Relaxed structures from a DFT study of C at the coincidence interface of Cu(111) with Ta-terminated rock-salt TaN(111)

They can include metastable forms and reference structures, such as a clean host or a free molecule. Learned potentials proposed many of the starting structures, and made any amorphous part.

A slab (CCu91N27Ta36), relaxed in r2SCAN with the first 31 atoms held:
155
Lattice="8.849 2.1896 0 -6.3207 6.5687 0 0 0 35.55" pbc="T T F"
N 3.069 7.155 13.028
N 7.215 2.768 13.059
N 2.068 4.055 13.083
N 5.17 4.877 13.058
N -0.067 6.263 13.091
N 1.239 1.227 13.166
N 4.241 1.917 13.184
N -0.879 3.367 13.219
N -2.952 5.534 13.167
Ta 1.726 5.855 14.301
Ta -3.363 7.284 14.332
Ta 0.859 2.966 14.448
Ta 3.802 3.659 14.387
Ta -1.238 5.134 14.439
Ta 4.595 6.515 14.43
Ta -0.328 8.025 14.405
Ta 2.549 8.716 14.428
Ta 6.714 4.328 14.551
Cu 2.815 2.217 16.544
Cu 1.881 4.418 16.527
Cu 0.386 6.465 16.525
Cu 2.893 6.743 16.546
Cu 5.226 2.514 16.648
Cu 4.375 4.782 16.629
Cu -4.516 6.466 16.57
Cu -1.986 6.762 16.557
Cu 0.352 1.827 16.685
Cu 7.64 2.165 16.657
Cu -0.539 4.129 16.67
Cu -2.955 4.54 16.66
Cu -2.065 2.259 17.023
C -0.779 3.482 5.336
Ta -2.034 2.277 6.394
Ta 0.908 3.045 6.434
Ta -1.152 5.183 6.442
Ta 3.064 0.851 6.609
Ta 5.908 1.517 6.565
Ta 3.846 3.683 6.576
Ta 0.1 0.028 6.737
Ta -4.191 4.483 6.697
Ta 1.758 5.907 6.835
N -0.38 1.849 7.776
N 5.571 3.253 7.793
N -2.411 3.954 7.811
N 0.306 4.517 7.889
N 3.66 5.343 7.931
N -4.449 6.197 7.934
N 1.238 7.811 7.905
N 2.628 2.458 7.96
N -1.65 6.899 7.965
Ta 2.155 4.285 8.999
Ta 0.163 6.367 9.007
Ta 2.995 7.106 9.073
Ta 1.192 1.228 9.21
Ta -0.901 3.341 9.248
Ta 4.417 2.13 9.265
Ta 7.222 2.855 9.254
Ta 5.253 4.877 9.265
Ta -2.91 5.541 9.287
N 3.038 0.84 10.247
N 1.004 3.034 10.342
N -1.1 5.241 10.359
N 3.724 3.787 10.48
N 1.747 5.885 10.507
N -0.274 7.953 10.499
N 4.569 6.559 10.564
N 2.535 8.69 10.584
N 6.74 4.341 10.805
Ta -4.459 6.226 11.739
Ta -0.265 1.829 11.769
Ta 2.563 2.351 11.761
Ta 5.381 3.076 11.759
Ta -2.39 4.014 11.76
Ta 0.364 4.536 11.759
Ta -1.757 6.813 11.756
Ta 3.387 5.321 11.927
Ta 1.245 7.54 11.948
Cu 1.716 5.87 18.647
Cu 1.74 1.465 18.728
Cu 4.213 1.503 18.72
Cu 3.03 3.702 18.652
Cu -0.815 5.83 18.661
Cu -3.316 5.908 18.73
Cu 4.267 5.97 18.726
Cu 0.357 8.029 18.738
Cu 2.94 8.095 18.665
Cu 0.534 3.614 18.751
Cu -0.811 1.446 18.878
Cu -2.035 3.724 18.882
Cu 5.47 3.705 18.862
Cu 2.979 5.139 20.748
Cu 0.476 0.75 20.833
Cu 2.983 0.761 20.819
Cu 1.74 2.943 20.801
Cu 4.225 2.939 20.827
Cu 0.453 5.139 20.759
Cu -4.609 5.158 20.791
Cu -2.076 5.167 20.84
Cu -0.828 7.314 20.797
Cu 1.715 7.326 20.755
Cu 6.762 2.931 20.857
Cu -0.792 2.95 20.861
Cu 5.498 5.156 20.854
Cu 1.711 4.404 22.845
Cu 0.452 6.592 22.846
Cu 2.977 6.586 22.84
Cu -2.079 2.211 22.9
Cu 0.457 2.208 22.889
Cu 2.974 2.209 22.89
Cu 5.498 2.207 22.886
Cu 8.041 2.202 22.875
Cu -3.345 4.409 22.887
Cu -0.811 4.411 22.881
Cu 4.231 4.401 22.875
Cu -4.601 6.586 22.887
Cu -2.079 6.599 22.893
Cu -0.817 1.476 24.945
Cu -2.081 3.674 24.946
Cu 0.448 3.671 24.934
Cu 2.968 3.673 24.936
Cu 5.497 3.671 24.944
Cu -0.814 5.865 24.937
Cu 1.71 5.86 24.918
Cu 4.236 5.861 24.933
Cu 0.446 8.048 24.933
Cu 2.976 8.042 24.935
Cu 1.71 1.478 24.951
Cu 4.237 1.484 24.953
Cu -3.344 5.861 24.952
Cu 0.444 0.738 27
Cu 2.971 0.742 27.008
Cu -0.82 2.931 26.996
Cu 1.705 2.932 26.998
Cu 4.231 2.935 27.001
Cu 6.761 2.932 26.996
Cu -4.613 5.12 26.999
Cu -2.081 5.124 27.002
Cu 0.445 5.123 26.99
Cu 2.969 5.123 26.99
Cu 5.498 5.124 26.997
Cu -0.819 7.313 26.999
Cu 1.706 7.31 26.99
Cu -2.087 2.2 29.037
Cu 0.442 2.198 29.039
Cu 2.969 2.2 29.044
Cu 5.498 2.201 29.039
Cu 8.026 2.198 29.037
Cu -3.349 4.39 29.04
Cu -0.82 4.389 29.038
Cu 1.706 4.389 29.036
Cu 4.234 4.391 29.038
Cu -4.614 6.577 29.044
Cu -2.084 6.579 29.044
Cu 0.444 6.578 29.036
Cu 2.97 6.578 29.036

A slab (CCu91N27Ta36), relaxed in r2SCAN with the first 31 atoms held:
155
Lattice="8.849 2.1896 0 -6.3207 6.5687 0 0 0 35.55" pbc="T T F"
N 3.069 7.155 13.028
N 7.215 2.768 13.059
N 2.068 4.055 13.083
N 5.17 4.877 13.058
N -0.067 6.263 13.091
N 1.239 1.227 13.166
N 4.241 1.917 13.184
N -0.879 3.367 13.219
N -2.952 5.534 13.167
Ta 1.726 5.855 14.301
Ta -3.363 7.284 14.332
Ta 0.859 2.966 14.448
Ta 3.802 3.659 14.387
Ta -1.238 5.134 14.439
Ta 4.595 6.515 14.43
Ta -0.328 8.025 14.405
Ta 2.549 8.716 14.428
Ta 6.714 4.328 14.551
Cu 2.815 2.217 16.544
Cu 1.881 4.418 16.527
Cu 0.386 6.465 16.525
Cu 2.893 6.743 16.546
Cu 5.226 2.514 16.648
Cu 4.375 4.782 16.629
Cu -4.516 6.466 16.57
Cu -1.986 6.762 16.557
Cu 0.352 1.827 16.685
Cu 7.64 2.165 16.657
Cu -0.539 4.129 16.67
Cu -2.955 4.54 16.66
Cu -2.065 2.259 17.023
Ta -1.972 2.308 6.515
Ta 0.163 0.095 6.562
Ta 3.097 0.856 6.596
Ta 5.984 1.534 6.604
Ta 0.989 3.023 6.597
Ta 3.887 3.721 6.606
Ta -4.098 4.519 6.563
Ta -1.142 5.234 6.599
Ta 1.825 5.959 6.771
N -0.331 1.806 7.837
N 5.633 3.296 7.778
N -2.41 3.967 7.844
N 0.339 4.531 7.947
N 3.697 5.442 7.87
N -4.489 6.206 7.858
N 1.381 7.846 7.858
N 2.627 2.466 7.967
N -1.63 6.894 7.968
Ta 2.208 4.316 8.974
Ta 0.203 6.407 8.978
Ta 3.049 7.137 9.14
Ta 1.234 1.207 9.245
Ta 4.442 2.147 9.248
Ta 7.237 2.852 9.247
Ta 5.262 4.907 9.248
Ta -0.885 3.35 9.286
Ta -2.944 5.56 9.254
N 3.083 0.85 10.245
N 1.027 3.057 10.321
N -1.099 5.265 10.319
N 3.733 3.795 10.463
N 1.742 5.875 10.496
N -0.267 7.944 10.477
N 4.605 6.54 10.612
N 2.517 8.708 10.622
N 6.735 4.345 10.799
Ta 5.39 3.072 11.746
Ta -4.461 6.225 11.729
Ta -0.268 1.833 11.767
Ta 2.562 2.366 11.754
Ta -2.372 4.014 11.764
Ta 0.362 4.545 11.762
Ta -1.742 6.815 11.754
Ta 3.385 5.316 11.921
Ta 1.241 7.537 11.934
Cu 1.712 5.868 18.645
Cu 1.737 1.463 18.726
Cu 4.21 1.501 18.718
Cu 3.026 3.699 18.651
Cu -0.82 5.829 18.66
Cu -3.319 5.905 18.727
Cu 4.264 5.968 18.728
Cu 0.353 8.027 18.74
Cu 2.938 8.093 18.664
Cu 0.529 3.612 18.752
Cu -0.814 1.444 18.879
Cu -2.04 3.722 18.883
Cu 5.466 3.704 18.861
Cu 2.973 5.134 20.745
Cu 0.472 0.745 20.832
Cu 2.978 0.758 20.814
Cu 1.733 2.936 20.802
Cu 4.218 2.935 20.824
Cu 0.446 5.137 20.756
Cu -4.611 5.154 20.793
Cu -2.082 5.165 20.839
Cu -0.835 7.314 20.798
Cu 1.711 7.323 20.751
Cu -0.8 2.946 20.865
Cu 6.758 2.93 20.86
Cu 5.493 5.15 20.858
Cu 1.7 4.395 22.839
Cu 0.444 6.593 22.839
Cu 2.976 6.58 22.834
Cu -2.086 2.207 22.913
Cu 0.446 2.198 22.891
Cu 2.966 2.201 22.889
Cu 5.49 2.209 22.887
Cu 8.037 2.196 22.873
Cu -3.345 4.401 22.89
Cu -0.817 4.409 22.88
Cu 4.222 4.394 22.873
Cu -4.605 6.581 22.887
Cu -2.087 6.596 22.893
Cu 0.436 3.656 24.938
Cu 2.959 3.663 24.931
Cu -0.823 5.86 24.935
Cu 1.702 5.851 24.882
Cu 4.237 5.855 24.936
Cu 0.435 8.046 24.935
Cu 2.971 8.034 24.932
Cu -0.828 1.46 24.957
Cu 1.7 1.469 24.951
Cu 4.231 1.479 24.954
Cu -2.08 3.667 24.959
Cu 5.485 3.671 24.956
Cu -3.349 5.85 24.954
Cu 0.432 0.725 27.007
Cu 2.965 0.738 26.998
Cu -0.824 2.918 27.012
Cu 1.7 2.897 27.008
Cu 4.219 2.938 27.008
Cu 6.746 2.929 27.012
Cu -4.596 5.13 27.012
Cu -2.08 5.12 27.01
Cu 0.419 5.101 26.982
Cu 2.985 5.11 26.979
Cu 5.499 5.126 27.013
Cu -0.851 7.322 27.012
Cu 1.695 7.329 26.98
C 1.699 5.847 28.295
Cu 0.424 2.143 29.071
Cu -2.093 2.195 29.056
Cu 2.978 2.164 29.067
Cu 5.454 2.232 29.072
Cu 7.999 2.219 29.072
Cu -3.307 4.399 29.075
Cu -0.837 4.355 29.073
Cu 4.258 4.392 29.073
Cu -4.6 6.6 29.069
Cu -2.124 6.577 29.07
Cu 1.707 4.202 29.188
Cu 0.277 6.662 29.198
Cu 3.118 6.67 29.196

A slab (CCu91N27Ta36), relaxed in r2SCAN with the first 31 atoms held:
155
Lattice="8.849 2.1896 0 -6.3207 6.5687 0 0 0 35.55" pbc="T T F"
N 3.069 7.155 13.028
N 7.215 2.768 13.059
N 2.068 4.055 13.083
N 5.17 4.877 13.058
N -0.067 6.263 13.091
N 1.239 1.227 13.166
N 4.241 1.917 13.184
N -0.879 3.367 13.219
N -2.952 5.534 13.167
Ta 1.726 5.855 14.301
Ta -3.363 7.284 14.332
Ta 0.859 2.966 14.448
Ta 3.802 3.659 14.387
Ta -1.238 5.134 14.439
Ta 4.595 6.515 14.43
Ta -0.328 8.025 14.405
Ta 2.549 8.716 14.428
Ta 6.714 4.328 14.551
Cu 2.815 2.217 16.544
Cu 1.881 4.418 16.527
Cu 0.386 6.465 16.525
Cu 2.893 6.743 16.546
Cu 5.226 2.514 16.648
Cu 4.375 4.782 16.629
Cu -4.516 6.466 16.57
Cu -1.986 6.762 16.557
Cu 0.352 1.827 16.685
Cu 7.64 2.165 16.657
Cu -0.539 4.129 16.67
Cu -2.955 4.54 16.66
Cu -2.065 2.259 17.023
Ta -1.971 2.309 6.514
Ta 0.164 0.097 6.56
Ta 3.099 0.858 6.594
Ta 5.986 1.536 6.605
Ta 0.99 3.024 6.597
Ta 3.889 3.723 6.606
Ta -4.096 4.519 6.561
Ta -1.141 5.235 6.598
Ta 1.827 5.96 6.77
N -0.329 1.807 7.836
N 5.635 3.297 7.777
N -2.409 3.968 7.843
N 0.34 4.532 7.947
N 3.697 5.446 7.869
N -4.488 6.207 7.854
N 1.386 7.846 7.857
N 2.627 2.466 7.966
N -1.63 6.893 7.968
Ta 2.209 4.316 8.973
Ta 0.204 6.408 8.977
Ta 3.053 7.141 9.144
Ta 1.235 1.204 9.242
Ta 4.443 2.147 9.247
Ta 7.239 2.853 9.246
Ta 5.262 4.909 9.247
Ta -0.884 3.351 9.286
Ta -2.944 5.56 9.253
N 3.083 0.851 10.246
N 1.027 3.056 10.32
N -1.099 5.266 10.318
N 3.734 3.795 10.462
N 1.743 5.876 10.495
N -0.266 7.945 10.476
N 4.606 6.539 10.615
N 2.517 8.711 10.625
N 6.735 4.346 10.798
Ta 5.391 3.071 11.746
Ta -4.461 6.226 11.729
Ta -0.267 1.835 11.767
Ta 2.562 2.367 11.754
Ta -2.371 4.015 11.764
Ta 0.362 4.545 11.761
Ta -1.74 6.815 11.754
Ta 3.385 5.315 11.921
Ta 1.241 7.537 11.934
Cu 1.716 5.875 18.645
Cu 1.738 1.47 18.733
Cu 4.211 1.504 18.717
Cu 3.026 3.704 18.655
Cu -0.813 5.832 18.665
Cu -3.316 5.912 18.726
Cu 4.264 5.975 18.722
Cu 0.354 8.032 18.733
Cu 2.939 8.101 18.665
Cu 0.532 3.618 18.756
Cu -0.814 1.449 18.877
Cu -2.038 3.726 18.879
Cu 5.465 3.708 18.862
Cu 2.981 5.145 20.746
Cu 1.712 7.334 20.75
Cu 0.468 0.764 20.836
Cu 2.98 0.764 20.816
Cu 1.737 2.949 20.816
Cu 4.22 2.934 20.829
Cu 0.462 5.146 20.764
Cu -4.611 5.168 20.787
Cu -2.073 5.171 20.836
Cu -0.826 7.32 20.794
Cu 6.759 2.932 20.854
Cu -0.795 2.957 20.859
Cu 5.494 5.157 20.851
Cu 2.964 6.597 22.828
Cu -2.075 2.206 22.889
Cu 0.45 2.227 22.906
Cu 2.968 2.206 22.906
Cu 5.501 2.215 22.893
Cu 8.039 2.21 22.882
Cu -3.345 4.419 22.859
Cu -0.789 4.427 22.875
Cu 1.723 4.412 22.861
Cu 4.227 4.388 22.866
Cu -4.616 6.607 22.883
Cu -2.07 6.617 22.882
Cu 0.453 6.605 22.852
Cu -2.004 3.639 24.902
Cu 4.16 5.832 24.882
Cu 1.688 5.87 24.938
Cu -3.339 5.961 24.913
Cu -0.802 1.47 24.966
Cu 1.704 1.503 24.98
Cu 4.246 1.515 24.974
Cu 0.465 3.682 24.962
Cu 2.962 3.672 24.963
Cu 5.504 3.662 24.965
Cu -0.796 5.892 24.956
Cu 0.447 8.061 24.956
Cu 2.957 8.06 24.955
C -3.353 4.403 26.01
Cu 0.437 0.771 27.048
Cu 4.225 2.935 27.049
Cu 6.775 2.934 27.038
Cu 1.708 2.951 27.041
Cu 0.465 5.139 27.038
Cu 2.956 5.128 27.047
Cu -0.812 7.343 27.041
Cu 1.692 7.324 27.032
Cu 2.97 0.782 27.065
Cu -0.799 2.94 27.053
Cu 5.501 5.055 27.134
Cu -4.681 5.179 27.136
Cu -2.012 5.18 27.129
Cu -2.063 2.206 29.13
Cu 0.451 2.215 29.099
Cu 2.969 2.225 29.105
Cu 5.506 2.23 29.083
Cu 8.036 2.205 29.081
Cu -0.808 4.398 29.129
Cu 1.704 4.403 29.097
Cu 4.223 4.404 29.133
Cu -4.61 6.609 29.138
Cu -2.082 6.62 29.131
Cu 0.434 6.594 29.081
Cu 2.952 6.583 29.127
Cu -3.346 4.408 29.18

A slab (Cu91N27Ta36), relaxed in r2SCAN with the first 31 atoms held:
154
Lattice="8.849 2.1896 0 -6.3207 6.5687 0 0 0 35.55" pbc="T T F"
N 3.069 7.155 13.028
N 7.215 2.768 13.059
N 2.068 4.055 13.083
N 5.17 4.877 13.058
N -0.067 6.263 13.091
N 1.239 1.227 13.166
N 4.241 1.917 13.184
N -0.879 3.367 13.219
N -2.952 5.534 13.167
Ta 1.726 5.855 14.301
Ta -3.363 7.284 14.332
Ta 0.859 2.966 14.448
Ta 3.802 3.659 14.387
Ta -1.238 5.134 14.439
Ta 4.595 6.515 14.43
Ta -0.328 8.025 14.405
Ta 2.549 8.716 14.428
Ta 6.714 4.328 14.551
Cu 2.815 2.217 16.544
Cu 1.881 4.418 16.527
Cu 0.386 6.465 16.525
Cu 2.893 6.743 16.546
Cu 5.226 2.514 16.648
Cu 4.375 4.782 16.629
Cu -4.516 6.466 16.57
Cu -1.986 6.762 16.557
Cu 0.352 1.827 16.685
Cu 7.64 2.165 16.657
Cu -0.539 4.129 16.67
Cu -2.955 4.54 16.66
Cu -2.065 2.259 17.023
Ta -1.853 2.414 6.439
Ta 0.252 0.211 6.463
Ta -3.969 4.594 6.463
Ta 3.168 0.916 6.614
Ta 1.056 3.101 6.612
Ta -1.05 5.29 6.61
Ta 6.097 1.624 6.695
Ta 3.986 3.821 6.696
Ta 1.893 6.016 6.739
N 5.795 3.444 7.725
N -0.265 1.845 7.833
N -2.359 4.025 7.834
N 3.713 5.619 7.789
N -4.468 6.22 7.833
N 1.563 7.85 7.783
N 2.569 2.449 7.994
N 0.433 4.611 8.004
N -1.642 6.827 7.992
Ta 4.459 2.154 9.042
Ta 2.324 4.336 9.012
Ta 0.235 6.509 9.016
Ta 7.29 2.816 9.199
Ta 5.23 4.96 9.198
Ta 3.086 7.167 9.199
Ta 1.268 1.2 9.259
Ta -0.845 3.386 9.28
Ta -2.943 5.582 9.263
N 3.15 0.904 10.248
N 1.054 3.077 10.316
N -1.075 5.289 10.317
N 3.825 3.717 10.485
N 1.745 5.871 10.523
N -0.338 8.03 10.488
N 6.725 4.335 10.712
N 4.625 6.524 10.672
N 2.503 8.728 10.679
Ta -4.461 6.226 11.725
Ta -0.269 1.848 11.759
Ta 2.547 2.357 11.763
Ta 5.43 3.094 11.845
Ta -2.357 4.009 11.755
Ta 0.367 4.546 11.774
Ta -1.745 6.804 11.765
Ta 3.378 5.32 11.914
Ta 1.242 7.529 11.915
Cu 1.717 5.874 18.648
Cu 1.74 1.468 18.728
Cu 4.214 1.506 18.72
Cu 3.03 3.705 18.652
Cu -0.814 5.833 18.662
Cu -3.316 5.911 18.729
Cu 4.267 5.974 18.726
Cu 0.358 8.033 18.739
Cu 2.94 8.099 18.667
Cu 0.534 3.619 18.752
Cu -0.811 1.452 18.881
Cu -2.035 3.727 18.882
Cu 5.469 3.709 18.862
Cu 2.98 5.145 20.749
Cu 0.476 0.756 20.835
Cu 2.983 0.766 20.818
Cu 1.741 2.948 20.802
Cu 4.226 2.944 20.828
Cu 0.454 5.145 20.76
Cu -4.607 5.163 20.791
Cu -2.075 5.172 20.84
Cu -0.827 7.32 20.798
Cu 1.716 7.332 20.756
Cu 6.762 2.937 20.858
Cu -0.79 2.957 20.862
Cu 5.499 5.162 20.855
Cu 1.713 4.411 22.846
Cu 0.453 6.6 22.847
Cu 2.978 6.594 22.841
Cu -2.078 2.219 22.9
Cu 0.459 2.216 22.89
Cu 2.975 2.216 22.89
Cu 5.5 2.214 22.887
Cu 8.042 2.209 22.876
Cu -3.344 4.416 22.888
Cu -0.809 4.419 22.882
Cu 4.232 4.408 22.875
Cu -4.6 6.593 22.888
Cu -2.078 6.606 22.893
Cu -0.815 1.485 24.947
Cu -2.079 3.682 24.947
Cu 0.449 3.68 24.936
Cu 2.97 3.681 24.936
Cu 5.499 3.68 24.945
Cu -0.812 5.874 24.938
Cu 1.712 5.869 24.918
Cu 4.238 5.87 24.933
Cu 0.448 8.057 24.934
Cu 2.978 8.051 24.936
Cu 1.712 1.486 24.952
Cu 4.238 1.492 24.954
Cu -3.342 5.87 24.953
Cu 0.446 0.748 27.001
Cu 2.973 0.752 27.009
Cu -0.818 2.941 26.997
Cu 1.707 2.942 26.999
Cu 4.233 2.945 27.001
Cu 6.763 2.942 26.997
Cu -4.611 5.13 27
Cu -2.079 5.134 27.002
Cu 0.447 5.133 26.991
Cu 2.971 5.133 26.991
Cu 5.5 5.134 26.997
Cu -0.818 7.323 27
Cu 1.709 7.32 26.991
Cu -2.084 2.211 29.038
Cu 0.444 2.208 29.04
Cu 2.972 2.21 29.045
Cu 5.5 2.212 29.04
Cu 8.028 2.209 29.038
Cu -3.346 4.4 29.041
Cu -0.817 4.399 29.039
Cu 1.709 4.4 29.037
Cu 4.236 4.401 29.039
Cu -4.612 6.588 29.045
Cu -2.082 6.59 29.044
Cu 0.446 6.589 29.037
Cu 2.972 6.588 29.037
